Relaxed point defects in Bi2Ge3O9 (P63/m)

Each is one defect in a periodic cell, named by the atoms that it adds and removes. Nearby atoms may have rearranged, and its site needn't be the most stable one. Unless it was free, the lattice is the bulk crystal's, which may come from another functional.

Se in place of one Ge atom (Bi12Ge17O54Se, charge +2), loosely relaxed in r2SCAN:
84
Lattice="0 0 9.9035 10.5022 6.0635 0 0 12.1269 0" pbc="T T T"
Bi 3.555 10.023 0.263
Bi 10.476 10.13 0.275
Bi 7.036 16.165 0.297
O 2.565 3.49 0.999
O 6.296 6.549 1.024
O 1.724 8.233 1.018
O 8.77 8.183 0.989
O 6.04 9.517 1
O 9.75 12.59 1.005
O 5.23 14.273 1.01
O 9.542 15.6 0.967
O 2.634 12.646 1.124
O 1.154 10.948 2.441
O 0.467 1.508 2.456
Ge 3.035 4.318 2.474
O 4.714 4.859 2.483
O 8.802 5.617 2.472
O 1.857 5.664 2.485
Ge 5.317 6.55 2.478
Ge 2.213 7.393 2.478
Ge 9.063 7.351 2.474
O 3.981 7.714 2.475
Ge 6.488 10.354 2.475
O 8.172 10.9 2.479
O 5.323 11.723 2.474
Se 1.734 12.546 2.478
Ge 8.8 12.579 2.477
Ge 5.725 13.446 2.473
O 7.485 13.774 2.477
Ge 9.919 16.359 2.473
O 2.557 3.461 3.931
O 6.297 6.548 3.931
O 1.727 8.234 3.939
O 6.041 9.513 3.949
O 2.578 12.618 3.87
O 9.749 12.594 3.949
O 5.222 14.264 3.937
O 8.781 8.174 3.968
O 9.554 15.613 3.987
Bi 3.557 10.022 4.689
Bi 10.475 10.131 4.674
Bi 7.035 16.168 4.654
Bi 3.601 2.221 5.321
Bi 0.031 8.051 5.278
Bi 7.011 8.089 5.278
O 5.208 3.891 5.935
O 0.765 5.621 5.949
O 4.23 11.67 5.938
O 0.984 2.64 5.97
O 7.744 5.583 5.972
O 4.515 8.608 5.959
O 1.801 9.95 5.969
O 8.743 9.99 5.954
O 7.955 14.729 5.958
Ge 0.508 1.782 7.426
O 3.016 4.381 7.429
Ge 4.78 4.729 7.425
Ge 1.698 5.579 7.426
Ge 8.729 5.59 7.427
O 5.178 6.435 7.429
O 2.341 7.254 7.425
O 9.328 7.281 7.425
Ge 4.014 7.799 7.428
O 6.485 10.514 7.429
Ge 1.315 10.797 7.428
Ge 8.25 10.808 7.427
Ge 5.162 11.696 7.426
O 1.657 12.534 7.428
O 8.631 12.535 7.427
O 5.773 13.391 7.425
Ge 7.478 13.904 7.427
O 10.048 16.541 7.427
O 0.984 2.637 8.886
O 5.213 3.887 8.911
O 0.761 5.621 8.901
O 7.745 5.583 8.882
O 4.511 8.605 8.901
O 1.798 9.95 8.888
O 8.745 9.986 8.896
O 4.226 11.669 8.913
O 7.955 14.727 8.897
Bi 3.606 2.23 9.531
Bi 0.03 8.048 9.578
Bi 7.006 8.09 9.578

Se in place of one Ge atom (Bi12Ge17O54Se), loosely relaxed in r2SCAN:
84
Lattice="0 0 9.9035 10.5022 6.0635 0 0 12.1269 0" pbc="T T T"
Bi 3.666 10.063 0.322
Bi 10.432 10.104 0.252
Bi 7.025 16.166 0.273
O 8.993 8.081 0.829
O 9.521 12.583 0.86
O 5.426 14.121 0.917
O 6.166 9.497 1.031
O 9.502 15.759 0.981
O 6.411 6.514 1.075
O 2.918 12.406 1.054
O 1.51 8.324 1.24
O 2.596 3.025 1.301
O 4.721 4.795 2.193
O 1.922 5.598 2.211
O 3.969 7.658 2.225
Se 1.734 12.834 2.264
Ge 5.295 6.49 2.427
O 1.181 11.124 2.439
O 5.518 11.62 2.423
Ge 3.069 4.241 2.468
Ge 2.211 7.332 2.491
Ge 8.972 7.55 2.522
Ge 8.831 12.568 2.475
Ge 5.789 13.349 2.465
Ge 9.979 16.574 2.471
O 8.779 5.766 2.589
Ge 6.639 10.138 2.617
O 8.277 10.875 2.68
O 7.527 13.75 2.684
O 7.531 8.349 3.188
O 10.36 8.021 3.456
O 10.069 12.714 3.699
O 2.686 12.783 3.667
O 5.164 14.304 3.808
O 9.669 15.674 3.936
O 2.64 3.728 4.099
O 5.812 6.41 4.11
O 1.979 8.056 4.083
O 5.774 9.737 4.138
Bi 0.111 4.003 4.616
Bi 3.481 10.101 4.63
Bi 7.063 16.155 4.642
Bi 3.56 2.14 5.229
Bi 0.115 8.087 5.218
Bi 6.661 8.08 5.216
O 8.78 9.884 5.835
O 7.836 5.59 5.902
O 8.012 14.732 5.94
O 1.075 2.675 6.047
O 5.292 3.83 5.961
O 0.759 5.67 5.976
O 4.432 8.649 5.965
O 1.756 9.964 5.986
O 4.168 11.682 5.959
O 5.169 6.441 7.334
O 6.519 10.455 7.279
Ge 8.296 10.738 7.286
O 8.64 12.475 7.315
O 3.034 4.435 7.399
Ge 4.799 4.71 7.406
Ge 1.705 5.614 7.436
Ge 8.755 5.602 7.399
O 9.388 7.275 7.444
Ge 5.219 11.656 7.363
O 5.834 13.342 7.353
Ge 7.53 13.874 7.391
Ge 0.565 1.78 7.466
O 2.339 7.295 7.534
Ge 4.013 7.812 7.457
Ge 1.341 10.782 7.483
O 1.702 12.52 7.484
O 10.071 16.55 7.543
O 7.703 5.574 8.805
O 8.77 9.956 8.792
O 5.24 3.897 8.9
O 0.776 5.593 8.915
O 4.591 8.622 8.892
O 1.903 9.963 8.925
O 4.381 11.648 8.913
O 7.987 14.69 8.874
O 1.018 2.602 8.95
Bi 7.107 8.055 9.609
Bi 3.663 14.063 9.616
Bi 10.458 14.203 9.66

Se in place of one Ge atom (Bi12Ge17O54Se, charge +1, atomic moments summing to 0.9 μB), loosely relaxed in r2SCAN:
84
Lattice="0 0 9.9035 10.5022 6.0635 0 0 12.1269 0" pbc="T T T"
Bi 3.612 10.044 0.312
Bi 10.409 10.13 0.254
Bi 7.028 16.147 0.27
O 8.989 8.001 0.75
O 9.609 12.638 0.945
O 5.404 14.099 0.934
O 9.524 15.8 0.913
O 2.815 12.429 1.046
O 6.182 9.474 1.059
O 6.505 6.56 1.151
O 1.53 8.386 1.226
O 2.551 2.983 1.381
O 4.69 4.812 2.153
O 1.895 5.616 2.195
O 3.971 7.661 2.182
Se 1.691 12.862 2.325
Ge 5.288 6.492 2.409
Ge 8.956 7.413 2.403
Ge 3.042 4.263 2.484
Ge 2.218 7.35 2.459
O 1.134 11.178 2.484
O 5.497 11.633 2.524
Ge 8.834 12.591 2.519
Ge 5.777 13.364 2.497
Ge 9.978 16.51 2.453
O 8.746 5.667 2.649
Ge 6.642 10.173 2.612
O 8.273 10.892 2.601
O 7.52 13.769 2.687
O 0.086 1.72 3.114
O 7.83 8.391 3.325
O 2.644 12.862 3.695
O 5.145 14.344 3.819
O 9.972 12.603 3.853
O 9.683 15.542 3.866
O 2.639 3.809 4.139
O 5.851 6.422 4.077
O 1.969 8.03 4.067
O 5.801 9.612 4.079
Bi 3.512 10.097 4.644
Bi 7.054 16.149 4.642
Bi 0.081 4.09 4.681
Bi 6.723 8.034 5.225
Bi 0.134 8.083 5.241
Bi 3.561 2.223 5.271
O 7.861 5.605 5.869
O 8.781 9.912 5.88
O 1.735 10.006 5.947
O 1.026 2.608 5.986
O 5.304 3.844 5.98
O 0.73 5.616 6.018
O 4.444 8.675 5.993
O 4.164 11.697 5.962
O 8.019 14.751 5.955
O 5.156 6.445 7.346
O 6.494 10.475 7.298
Ge 8.266 10.762 7.323
O 8.639 12.49 7.338
O 3.036 4.41 7.369
Ge 4.803 4.714 7.429
Ge 8.739 5.602 7.394
Ge 5.198 11.68 7.381
O 5.822 13.363 7.37
Ge 7.523 13.884 7.396
Ge 0.54 1.788 7.465
Ge 1.713 5.586 7.465
O 2.322 7.275 7.468
O 9.363 7.28 7.468
Ge 3.996 7.812 7.457
Ge 1.328 10.799 7.462
O 1.686 12.535 7.536
O 10.061 16.557 7.542
O 7.645 5.549 8.767
O 8.721 9.984 8.837
O 1.005 2.685 8.902
O 5.21 3.896 8.929
O 0.791 5.618 8.947
O 4.546 8.586 8.928
O 1.906 9.927 8.871
O 4.345 11.665 8.927
O 7.985 14.679 8.89
Bi 7.071 8.066 9.575
Bi 3.653 14.083 9.63
Bi 10.469 14.211 9.635

Se in place of one Ge atom (Bi12Ge17O54Se, charge +2), loosely relaxed in HSE06:
84
Lattice="0 0 9.9035 10.5022 6.0635 0 0 12.1269 0" pbc="T T T"
Bi 3.551 10.029 0.231
Bi 10.48 10.124 0.243
Bi 7.046 16.167 0.266
O 2.585 3.495 1.003
O 6.288 6.559 1.028
O 1.722 8.224 1.026
O 8.766 8.182 0.999
O 6.045 9.524 1.006
O 9.743 12.594 1.013
O 5.232 14.267 1.017
O 9.545 15.6 0.977
O 2.607 12.645 1.139
O 0.472 1.49 2.465
Ge 3.038 4.329 2.472
O 4.711 4.864 2.48
O 8.811 5.629 2.474
O 1.871 5.671 2.481
Ge 5.314 6.544 2.477
Ge 2.226 7.394 2.477
Ge 9.074 7.356 2.476
O 3.985 7.703 2.475
Ge 6.482 10.361 2.475
O 8.158 10.904 2.477
O 1.129 10.969 2.455
O 5.329 11.73 2.474
Se 1.725 12.538 2.484
Ge 8.793 12.568 2.476
Ge 5.733 13.444 2.472
O 7.484 13.76 2.476
Ge 9.903 16.365 2.475
O 2.577 3.467 3.922
O 6.288 6.558 3.925
O 1.725 8.225 3.929
O 6.046 9.519 3.941
O 2.553 12.62 3.865
O 9.743 12.597 3.938
O 5.223 14.259 3.928
O 8.774 8.173 3.96
O 9.556 15.611 3.98
Bi 3.551 10.028 4.721
Bi 10.479 10.125 4.705
Bi 7.043 16.17 4.683
Bi 0.032 8.046 5.244
Bi 7.005 8.097 5.247
Bi 3.613 2.232 5.296
O 5.204 3.885 5.942
O 4.243 11.66 5.945
O 0.976 2.635 5.977
O 0.769 5.618 5.956
O 7.749 5.577 5.981
O 4.51 8.61 5.97
O 1.802 9.959 5.976
O 8.751 9.997 5.962
O 7.943 14.728 5.966
Ge 0.516 1.771 7.427
O 3.01 4.392 7.428
Ge 4.764 4.723 7.424
Ge 1.703 5.593 7.425
Ge 8.735 5.599 7.427
O 5.166 6.421 7.427
O 2.353 7.252 7.426
O 9.342 7.276 7.425
Ge 4.02 7.789 7.428
O 6.49 10.522 7.428
Ge 1.303 10.795 7.428
Ge 8.248 10.808 7.426
Ge 5.17 11.696 7.426
O 1.65 12.523 7.427
O 8.623 12.529 7.427
O 5.785 13.379 7.426
Ge 7.481 13.893 7.426
O 10.044 16.551 7.427
O 0.976 2.63 8.879
O 5.209 3.881 8.902
O 0.763 5.617 8.89
O 7.75 5.576 8.872
O 4.507 8.606 8.889
O 1.798 9.961 8.882
O 8.752 9.993 8.887
O 4.239 11.657 8.905
O 7.944 14.725 8.888
Bi 3.618 2.239 9.554
Bi 0.03 8.044 9.612
Bi 7.002 8.098 9.609

Se in place of one Ge atom (Bi12Ge17O54Se, charge +1, atomic moments summing to 0.9 μB), loosely relaxed in HSE06:
84
Lattice="0 0 9.9035 10.5022 6.0635 0 0 12.1269 0" pbc="T T T"
Bi 10.452 10.091 0.233
Bi 7.033 16.173 0.247
Bi 3.576 10.055 0.252
O 8.994 7.994 0.797
O 9.529 15.759 0.936
O 2.792 12.449 1.03
O 9.615 12.647 0.975
O 5.352 14.15 0.967
O 6.457 6.553 1.121
O 6.201 9.454 1.094
O 2.544 3.133 1.245
O 1.557 8.355 1.18
O 4.691 4.829 2.218
O 1.89 5.647 2.241
O 3.977 7.667 2.218
Se 1.687 12.788 2.33
Ge 5.292 6.503 2.422
Ge 2.23 7.37 2.45
Ge 9.01 7.39 2.438
Ge 3.032 4.295 2.458
O 1.128 11.142 2.47
O 5.46 11.674 2.476
Ge 8.823 12.597 2.527
Ge 5.773 13.397 2.492
Ge 9.96 16.486 2.459
O 8.748 5.648 2.616
Ge 6.593 10.261 2.594
O 8.233 10.92 2.623
O 7.511 13.775 2.652
O 0.15 1.622 3.13
O 7.975 8.366 3.428
O 2.674 12.82 3.659
O 9.918 12.614 3.886
O 5.178 14.307 3.865
O 9.689 15.557 3.889
O 1.931 8.052 4.036
O 2.641 3.754 4.081
O 5.898 6.469 4.062
O 5.854 9.627 4.069
Bi 0.049 4.107 4.696
Bi 3.541 10.074 4.683
Bi 7.022 16.133 4.679
Bi 3.547 2.214 5.238
Bi 6.785 8.05 5.21
Bi 0.14 8.088 5.227
O 7.815 5.572 5.9
O 8.792 9.958 5.911
O 1.002 2.638 5.979
O 5.244 3.845 5.973
O 0.75 5.623 6.007
O 4.462 8.63 5.972
O 1.773 9.97 5.966
O 4.212 11.661 5.958
O 7.973 14.727 5.957
O 6.511 10.491 7.345
Ge 0.535 1.772 7.425
O 3.01 4.405 7.416
Ge 4.766 4.702 7.433
Ge 8.736 5.601 7.388
O 5.144 6.416 7.397
O 9.365 7.269 7.408
Ge 4.014 7.797 7.445
Ge 1.312 10.793 7.438
Ge 8.271 10.777 7.361
Ge 5.206 11.676 7.394
O 1.667 12.522 7.448
O 8.639 12.499 7.396
O 5.827 13.351 7.4
Ge 7.515 13.879 7.412
Ge 1.71 5.601 7.463
O 2.342 7.269 7.45
O 10.053 16.557 7.477
O 7.698 5.566 8.797
O 8.753 9.981 8.848
O 0.983 2.637 8.879
O 5.219 3.888 8.915
O 0.786 5.606 8.935
O 4.529 8.614 8.893
O 1.855 9.965 8.879
O 4.321 11.646 8.905
O 7.973 14.71 8.878
Bi 7.093 8.073 9.617
Bi 3.636 14.142 9.632
Bi 10.461 14.185 9.657

Se in place of one Ge atom (Bi12Ge17O54Se), loosely relaxed in HSE06:
84
Lattice="0 0 9.9035 10.5022 6.0635 0 0 12.1269 0" pbc="T T T"
Bi 10.436 10.104 0.219
Bi 7.029 16.166 0.242
Bi 3.656 10.065 0.291
O 8.985 8.092 0.845
O 9.517 12.607 0.87
O 5.417 14.11 0.928
O 6.176 9.491 1.048
O 9.51 15.77 0.99
O 6.409 6.522 1.084
O 2.905 12.42 1.074
O 1.514 8.309 1.228
O 2.605 3.048 1.28
O 4.713 4.794 2.204
O 1.925 5.602 2.222
O 3.968 7.641 2.215
Se 1.744 12.809 2.277
Ge 5.287 6.478 2.42
O 1.173 11.144 2.434
O 5.528 11.621 2.441
Ge 3.063 4.247 2.458
Ge 2.219 7.331 2.477
Ge 8.987 7.574 2.537
Ge 8.825 12.568 2.476
Ge 5.795 13.341 2.468
Ge 9.973 16.588 2.475
O 8.8 5.791 2.59
Ge 6.641 10.145 2.621
O 8.266 10.886 2.681
O 7.524 13.744 2.674
O 7.56 8.372 3.211
O 10.36 8.05 3.468
O 10.038 12.715 3.709
O 2.674 12.783 3.67
O 5.168 14.275 3.815
O 9.694 15.677 3.925
O 2.658 3.71 4.08
O 5.818 6.437 4.093
O 1.97 8.045 4.063
O 5.772 9.717 4.128
Bi 0.104 3.99 4.628
Bi 3.491 10.093 4.658
Bi 7.056 16.15 4.673
Bi 3.557 2.135 5.203
Bi 0.123 8.08 5.188
Bi 6.653 8.085 5.204
O 8.785 9.895 5.838
O 7.841 5.57 5.909
O 7.996 14.72 5.94
O 1.066 2.662 6.039
O 5.285 3.829 5.971
O 0.752 5.659 5.99
O 4.437 8.635 5.975
O 1.764 9.966 5.993
O 4.185 11.66 5.971
O 5.159 6.424 7.349
O 6.523 10.465 7.279
Ge 8.293 10.737 7.283
O 8.633 12.467 7.32
O 3.022 4.441 7.404
Ge 4.778 4.703 7.408
Ge 1.703 5.624 7.435
Ge 8.76 5.606 7.397
O 9.396 7.268 7.424
Ge 5.227 11.658 7.371
O 5.845 13.333 7.364
Ge 7.533 13.861 7.388
Ge 0.566 1.77 7.454
O 2.35 7.29 7.528
Ge 4.019 7.796 7.459
Ge 1.333 10.784 7.475
O 1.694 12.514 7.466
O 10.071 16.561 7.533
O 7.718 5.568 8.801
O 8.772 9.968 8.786
O 0.996 2.598 8.933
O 5.236 3.898 8.895
O 0.785 5.593 8.915
O 4.577 8.624 8.884
O 1.904 9.983 8.916
O 4.384 11.642 8.91
O 7.975 14.696 8.857
Bi 7.109 8.065 9.639
Bi 3.67 14.077 9.638
Bi 10.449 14.211 9.685
